Relaxed structures from a DFT study of the asymmetric 44.4° grain boundary (1 -11 5)/(-1 -1 1) (Σ21) in CsCl-type RhAl

They can include metastable forms and reference structures, such as a clean host or a free molecule. Learned potentials proposed many of the starting structures, and made any amorphous part.

A form of the boundary (132 Al and 132 Rh atoms), relaxed in r2SCAN:
264
Lattice="7.2959 0 0.0013 3.648 14.743 0.0069 2.3323 1.3584 33.263" pbc="T T T"
Rh 3.034 1.36 0.127
Al 4.265 10.07 0.237
Rh 1.821 4.072 0.387
Al 10.347 12.774 0.481
Rh 7.902 6.768 0.611
Al 5.472 0.76 0.737
Rh 6.69 9.469 0.844
Al 4.252 3.472 1.004
Rh 5.487 12.176 1.091
Al 3.041 6.172 1.245
Rh 0.617 0.152 1.339
Al 9.125 8.873 1.474
Rh 6.684 2.87 1.592
Al 7.918 11.57 1.712
Rh 5.466 5.577 1.853
Al 6.706 14.292 1.958
Rh 4.258 8.272 2.091
Al 1.828 2.27 2.232
Rh 3.056 10.977 2.316
Al 7.892 4.98 2.498
Rh 9.146 13.685 2.559
Al 6.695 7.671 2.719
Rh 4.267 1.657 2.811
Al 5.497 10.358 2.963
Rh 3.047 4.385 3.1
Al 4.294 13.086 3.169
Rh 9.125 7.074 3.318
Al 6.72 1.052 3.425
Rh 7.917 9.77 3.529
Al 5.476 3.791 3.723
Rh 6.718 12.486 3.775
Rh 1.853 0.438 4.026
Al 4.257 6.492 4.005
Al 3.066 9.163 4.204
Rh 7.906 3.172 4.275
Al 9.139 11.89 4.425
Rh 6.674 5.884 4.565
Al 7.958 14.556 4.662
Rh 5.499 8.559 4.79
Al 3.064 2.564 4.916
Rh 4.303 11.312 4.986
Al 1.793 5.321 5.23
Rh 10.408 13.961 5.256
Rh 5.52 1.95 5.449
Al 7.948 7.961 5.437
Al 6.735 10.719 5.673
Rh 4.255 4.721 5.84
Al 5.54 13.336 5.96
Al 7.951 1.289 6.115
Rh 3.079 7.383 6.126
Rh 9.18 10.117 6.175
Al 6.658 4.194 6.489
Rh 7.962 12.766 6.524
Rh 3.11 0.696 6.654
Al 4.323 9.571 6.772
Rh 1.81 3.43 6.918
Al 5.396 6.926 7.211
Al 10.358 12.129 7.2
Rh 7.882 6.214 7.323
Al 9.295 14.773 7.306
Rh 6.899 8.988 7.392
Al 4.31 2.806 7.47
Rh 5.531 11.562 7.774
Al 2.825 5.392 7.955
Rh 6.75 2.273 8.057
Rh 4.399 14.2 8.068
Al 9.34 8.581 8.179
Al 1.884 1.628 8.574
Rh 5.128 4.849 8.775
Rh 8.453 11.125 8.828
Rh 4.75 8.967 9.055
Al 7.042 13.302 9.134
Rh 4.5 0.928 9.163
Al 7.579 4.53 9.355
Al 3.611 11.161 9.639
Al 7.207 9.115 9.809
Al 7.021 0.702 9.927
Al 3.742 6.969 9.891
Al 3.662 3.032 9.993
Rh 9.599 13.308 10.513
Rh 6.134 6.967 10.649
Rh 6.034 11.245 10.575
Rh 2.276 0.636 10.73
Rh 2.43 4.978 10.658
Rh 9.674 9.092 10.655
Rh 6.036 2.843 10.757
Al 4.749 13.29 11.306
Al 8.478 2.789 11.447
Al 8.492 7.016 11.403
Al 8.45 11.228 11.37
Al 4.895 4.948 11.481
Al 4.849 9.115 11.498
Al 4.759 0.66 11.564
Rh 7.312 4.901 12.344
Rh 3.597 11.236 12.308
Rh 7.213 13.3 12.327
Rh 7.214 0.665 12.399
Rh 3.581 2.8 12.444
Rh 3.614 7.023 12.405
Rh 7.269 9.11 12.359
Al 6.025 11.223 13.135
Al 9.646 13.304 13.106
Al 2.364 0.666 13.22
Al 6.045 2.806 13.226
Al 2.397 4.915 13.212
Al 6.066 6.998 13.161
Al 9.689 9.126 13.185
Rh 8.466 11.21 14.034
Rh 4.794 13.317 14.044
Rh 4.807 0.681 14.089
Rh 8.464 2.786 14.093
Rh 4.834 4.91 14.081
Rh 8.473 7.011 14.079
Rh 4.828 9.119 14.063
Al 7.242 0.68 14.927
Al 7.262 4.903 14.901
Al 3.609 7.007 14.932
Al 7.252 9.114 14.909
Al 10.894 11.221 14.878
Al 7.233 13.31 14.864
Al 3.605 2.797 14.961
Rh 9.669 13.315 15.747
Rh 2.384 0.682 15.783
Rh 6.037 2.799 15.798
Rh 2.39 4.9 15.797
Rh 6.035 7.007 15.779
Rh 9.686 9.113 15.769
Rh 6.03 11.217 15.758
Al 4.817 0.686 16.631
Al 8.463 7.003 16.631
Al 4.82 9.113 16.631
Al 8.457 11.214 16.607
Al 4.81 13.318 16.605
Al 8.472 2.797 16.657
Al 4.825 4.901 16.655
Rh 3.613 2.8 17.515
Rh 7.252 4.899 17.504
Rh 3.596 7.003 17.493
Rh 7.247 9.108 17.483
Rh 10.892 11.215 17.465
Rh 7.245 13.316 17.464
Rh 10.898 15.434 17.479
Al 9.673 9.108 18.33
Al 9.677 13.318 18.301
Al 6.04 15.435 18.335
Al 6.049 2.805 18.398
Al 2.388 4.895 18.384
Al 6.03 7.002 18.353
Al 6.02 11.212 18.361
Rh 8.488 2.799 19.218
Rh 4.816 4.906 19.228
Rh 8.454 6.997 19.199
Rh 4.809 9.104 19.183
Rh 8.448 11.206 19.181
Rh 4.818 13.329 19.169
Rh 8.475 15.435 19.173
Al 10.885 11.201 20.05
Al 7.237 13.31 20.036
Al 10.918 15.449 20.042
Al 7.257 4.892 20.127
Al 3.593 6.989 20.077
Al 7.216 9.118 20.101
Al 3.636 2.811 20.156
Rh 9.701 13.316 20.817
Rh 6.07 2.816 20.935
Rh 6.013 7.005 20.903
Rh 9.668 9.093 20.857
Rh 5.97 11.214 20.918
Rh 6.068 15.45 20.863
Rh 9.685 4.879 20.954
Al 8.524 15.456 21.698
Al 8.433 7.001 21.764
Al 8.387 11.168 21.781
Al 4.804 13.326 21.815
Al 4.833 4.888 21.892
Al 4.79 9.1 21.859
Al 8.533 2.825 21.956
Rh 7.246 13.273 22.505
Rh 11.006 15.48 22.532
Rh 3.608 7.023 22.607
Rh 7.149 9.149 22.613
Rh 10.852 11.137 22.604
Rh 3.683 2.807 22.749
Rh 7.248 4.871 22.687
Al 9.62 13.083 23.269
Al 6.261 15.414 23.335
Al 9.54 9.146 23.371
Al 6.076 7 23.453
Al 9.671 4.955 23.623
Al 5.704 11.586 23.907
Al 6.24 2.813 24.128
Rh 8.782 15.188 24.099
Rh 8.532 7.149 24.207
Rh 4.829 4.991 24.434
Rh 8.154 11.266 24.487
Al 11.398 14.487 24.688
Al 3.942 7.535 25.083
Rh 8.883 1.915 25.194
Rh 6.532 13.843 25.205
Al 10.457 10.723 25.307
Rh 7.751 4.554 25.488
Al 8.972 13.309 25.792
Rh 6.383 7.128 25.87
Rh 5.401 9.902 25.939
Al 3.987 1.342 25.956
Al 2.924 3.987 26.062
Al 7.886 9.189 26.051
Rh 11.472 12.686 26.344
Al 8.959 6.544 26.49
Rh 10.172 15.419 26.608
Rh 5.321 3.35 26.738
Al 6.624 11.922 26.773
Rh 4.102 5.999 27.087
Rh 10.203 8.733 27.136
Al 5.332 14.827 27.147
Al 7.742 2.78 27.302
Rh 9.027 11.394 27.422
Al 6.547 5.397 27.589
Al 5.334 8.155 27.825
Rh 7.763 14.165 27.813
Rh 2.874 2.155 28.006
Al 11.489 10.794 28.032
Rh 8.979 4.804 28.276
Al 10.218 13.552 28.346
Rh 7.783 7.557 28.472
Al 5.324 1.56 28.6
Rh 6.608 10.231 28.697
Al 4.143 4.225 28.837
Rh 5.376 12.944 28.987
Al 10.216 6.952 29.057
Rh 11.429 15.677 29.236
Al 9.025 9.624 29.256
Rh 6.564 3.629 29.487
Al 7.807 12.325 29.539
Rh 5.365 6.345 29.733
Al 6.562 15.063 29.837
Rh 4.157 9.041 29.944
Al 8.988 3.03 30.093
Rh 10.235 11.731 30.162
Al 7.786 5.757 30.299
Al 6.587 8.444 30.543
Rh 9.015 14.459 30.451
Rh 4.136 2.431 30.703
Al 5.39 11.136 30.764
Rh 10.226 5.139 30.946
Al 11.454 13.846 31.03
Rh 9.024 7.844 31.171
Al 6.576 1.824 31.304
Rh 7.816 10.538 31.409
Al 5.364 4.546 31.55
Rh 6.598 13.246 31.67
Al 4.157 7.242 31.788
Rh 12.665 15.963 31.923
Al 10.241 9.943 32.017
Rh 7.795 3.94 32.171
Al 9.03 12.643 32.257
Rh 6.592 6.646 32.418
Al 7.81 15.356 32.525
Rh 5.38 9.347 32.651
Al 2.935 3.341 32.781
Rh 11.461 12.044 32.875
Al 9.017 6.046 33.025
Rh 10.248 14.755 33.135
Al 7.804 8.73 33.263

A form of the boundary (121 Al and 121 Rh atoms), relaxed in r2SCAN:
242
Lattice="7.2959 0 0.001 3.648 14.743 0.0056 2.1634 3.2636 30.5706" pbc="T T T"
Rh 3.039 1.341 0.114
Al 4.257 10.098 0.231
Rh 1.821 4.044 0.363
Al 10.337 12.803 0.496
Rh 7.909 6.767 0.604
Al 5.475 0.751 0.757
Rh 6.695 9.49 0.844
Al 4.262 3.442 0.998
Rh 5.47 12.201 1.086
Al 3.048 6.151 1.233
Rh 0.604 0.157 1.35
Al 9.132 8.889 1.463
Rh 6.693 2.845 1.618
Al 7.91 11.606 1.731
Rh 5.49 5.561 1.831
Al 6.677 14.308 1.998
Rh 4.278 8.28 2.064
Al 1.838 2.244 2.23
Rh 3.054 10.993 2.312
Al 7.933 4.937 2.474
Rh 9.137 13.716 2.61
Al 6.718 7.682 2.672
Rh 4.26 1.653 2.861
Al 5.5 10.391 2.927
Rh 3.057 4.346 3.038
Al 4.261 13.128 3.234
Rh 9.143 7.081 3.276
Al 6.695 1.08 3.538
Rh 7.928 9.772 3.532
Al 5.508 3.727 3.721
Rh 6.688 12.501 3.77
Al 4.268 6.49 3.91
Rh 1.831 0.464 4.084
Al 3.088 9.151 4.16
Rh 7.96 3.136 4.307
Al 9.159 11.883 4.41
Rh 6.731 5.905 4.482
Al 7.886 14.641 4.735
Rh 5.532 8.553 4.76
Rh 4.298 11.28 4.954
Al 3.092 2.468 5.074
Al 1.867 5.318 5.161
Rh 10.344 14.071 5.374
Al 7.954 7.933 5.458
Rh 4.307 4.718 5.634
Al 6.72 10.61 5.618
Rh 5.525 1.983 5.702
Rh 3.089 7.353 6.01
Al 5.484 13.578 6.004
Al 6.81 4.173 6.248
Rh 9.19 9.997 6.166
Rh 7.897 12.722 6.371
Al 5.475 6.714 6.687
Al 0.69 1.503 6.773
Al 4.398 9.364 6.82
Rh 2.025 3.631 6.917
Al 10.373 12.145 6.972
Rh 7.946 6.194 7.275
Al 8.787 14.692 7.426
Rh 6.785 8.806 7.579
Rh 5.514 11.637 7.555
Al 4.609 3.512 7.7
Al 7.939 10.957 8.06
Rh 3.54 5.798 8.346
Rh 11.154 14.205 8.282
Rh 3.457 1.498 8.455
Rh 7.129 3.613 8.556
Al 9.392 7.964 8.618
Rh 3.246 10.292 8.673
Al 6.305 13.802 8.821
Al 5.994 5.815 9.155
Al 6 1.595 9.306
Al 2.301 3.742 9.322
Al 5.758 10.08 9.438
Al 9.658 12.396 9.486
Rh 4.676 7.948 10.036
Rh 8.401 5.87 10.081
Rh 1.122 1.6 10.157
Rh 4.739 3.731 10.189
Rh 8.296 10.01 10.242
Rh 8.399 14.311 10.189
Rh 4.734 12.212 10.27
Al 7.116 7.922 10.823
Al 3.509 5.869 10.886
Al 3.511 1.628 10.965
Al 7.202 3.737 11.006
Al 7.173 12.155 10.971
Al 10.872 14.326 10.974
Al 3.474 10.039 11.083
Rh 5.95 5.86 11.812
Rh 9.57 7.935 11.837
Rh 5.965 1.653 11.897
Rh 2.32 3.746 11.875
Rh 5.926 10.044 11.916
Rh 9.569 12.187 11.944
Rh 5.982 14.265 11.881
Al 8.376 5.857 12.641
Al 4.707 7.94 12.621
Al 1.106 1.628 12.676
Al 4.744 3.752 12.708
Al 8.368 10.046 12.745
Al 4.737 12.175 12.745
Al 8.381 14.289 12.724
Rh 3.525 5.846 13.539
Rh 7.146 7.95 13.549
Rh 3.524 1.642 13.582
Rh 7.176 3.754 13.576
Rh 3.507 10.065 13.606
Rh 7.16 12.154 13.614
Rh 10.813 14.279 13.591
Al 5.956 1.64 14.434
Al 2.303 3.745 14.421
Al 5.949 5.858 14.389
Al 9.587 7.95 14.374
Al 5.947 14.272 14.411
Al 5.948 10.058 14.462
Al 9.593 12.166 14.476
Rh 1.084 1.637 15.285
Rh 4.739 3.745 15.274
Rh 8.384 5.851 15.252
Rh 4.724 7.963 15.254
Rh 8.387 10.054 15.315
Rh 4.727 12.166 15.318
Rh 8.373 14.272 15.295
Al 3.518 5.851 16.094
Al 7.164 7.959 16.107
Al 10.809 14.272 16.149
Al 7.156 16.377 16.135
Al 7.165 3.745 16.158
Al 3.525 10.068 16.195
Al 7.163 12.159 16.18
Rh 2.298 3.738 16.978
Rh 5.952 5.863 16.955
Rh 9.605 7.952 16.963
Rh 5.965 10.068 17.02
Rh 9.587 12.171 17.031
Rh 5.936 14.263 16.993
Rh 9.588 16.375 16.987
Al 4.731 3.728 17.846
Al 8.375 5.842 17.824
Al 4.744 7.971 17.824
Al 8.405 10.077 17.948
Al 4.735 12.16 17.928
Al 8.367 14.265 17.861
Al 12.006 16.389 17.893
Rh 3.543 5.83 18.625
Rh 7.13 3.752 18.688
Rh 7.186 7.973 18.653
Rh 3.541 10.082 18.732
Rh 10.791 14.271 18.694
Rh 7.146 16.364 18.672
Rh 7.161 12.157 18.757
Al 9.638 7.978 19.487
Al 2.24 3.691 19.595
Al 5.939 5.862 19.598
Al 5.909 14.28 19.563
Al 9.6 16.389 19.604
Al 5.996 10.095 19.746
Al 9.602 12.148 19.683
Rh 8.377 5.805 20.299
Rh 4.816 8.008 20.327
Rh 4.712 3.707 20.38
Rh 8.372 14.286 20.381
Rh 11.99 16.417 20.412
Rh 8.436 10.069 20.533
Rh 4.711 12.147 20.488
Al 3.454 5.621 21.083
Al 7.354 7.937 21.131
Al 10.811 14.275 21.247
Al 7.111 16.422 21.263
Al 7.117 12.202 21.414
Al 6.807 4.215 21.748
Rh 9.866 7.725 21.896
Al 3.72 10.053 21.951
Rh 5.982 14.404 22.014
Rh 9.655 16.519 22.114
Rh 9.572 12.219 22.223
Rh 1.957 3.812 22.288
Al 5.173 7.06 22.509
Al 8.503 14.505 22.869
Rh 7.597 6.38 23.014
Rh 6.326 9.211 22.991
Al 4.325 3.326 23.143
Rh 5.166 11.823 23.294
Al 2.739 5.872 23.597
Al 8.713 8.653 23.749
Rh 11.087 14.386 23.652
Al 12.421 16.514 23.796
Al 7.636 11.303 23.882
Rh 5.215 5.295 24.199
Al 6.302 13.844 24.321
Rh 3.922 8.02 24.404
Al 7.628 4.439 24.565
Rh 10.023 10.664 24.56
Rh 8.804 13.299 24.935
Rh 7.586 16.035 24.867
Al 6.392 7.407 24.951
Al 5.158 10.084 25.111
Rh 2.768 3.946 25.195
Al 11.245 12.699 25.409
Al 10.02 15.549 25.495
Rh 8.813 6.737 25.615
Al 5.226 3.376 25.834
Rh 7.58 9.464 25.809
Rh 6.38 12.112 26.088
Al 3.952 6.134 26.16
Rh 5.152 14.881 26.263
Al 10.023 8.866 26.409
Rh 11.281 17.553 26.486
Al 8.843 11.527 26.659
Rh 6.423 5.516 26.8
Al 7.604 14.29 26.848
Rh 5.183 8.245 27.037
Al 6.416 16.937 27.031
Al 8.851 4.889 27.335
Rh 3.969 10.936 27.293
Rh 10.055 13.671 27.532
Al 7.611 7.626 27.642
Rh 8.852 16.364 27.708
Al 6.394 10.335 27.897
Rh 3.975 4.302 27.959
Al 5.178 13.08 28.095
Rh 10.058 7.024 28.257
Al 11.273 15.773 28.34
Rh 8.834 9.737 28.505
Al 6.434 3.709 28.571
Rh 7.622 12.456 28.739
Al 5.202 6.411 28.838
Rh 6.419 15.172 28.951
Al 3.979 9.128 29.106
Rh 8.86 3.117 29.214
Al 10.064 11.866 29.336
Rh 7.641 5.816 29.484
Al 8.85 14.575 29.571
Rh 6.417 8.527 29.725
Al 7.637 17.266 29.812
Rh 5.202 11.25 29.966
Al 2.775 5.214 30.073
Rh 11.29 13.973 30.206
Al 8.855 7.919 30.338
Rh 10.073 16.676 30.455
Al 7.635 10.635 30.571
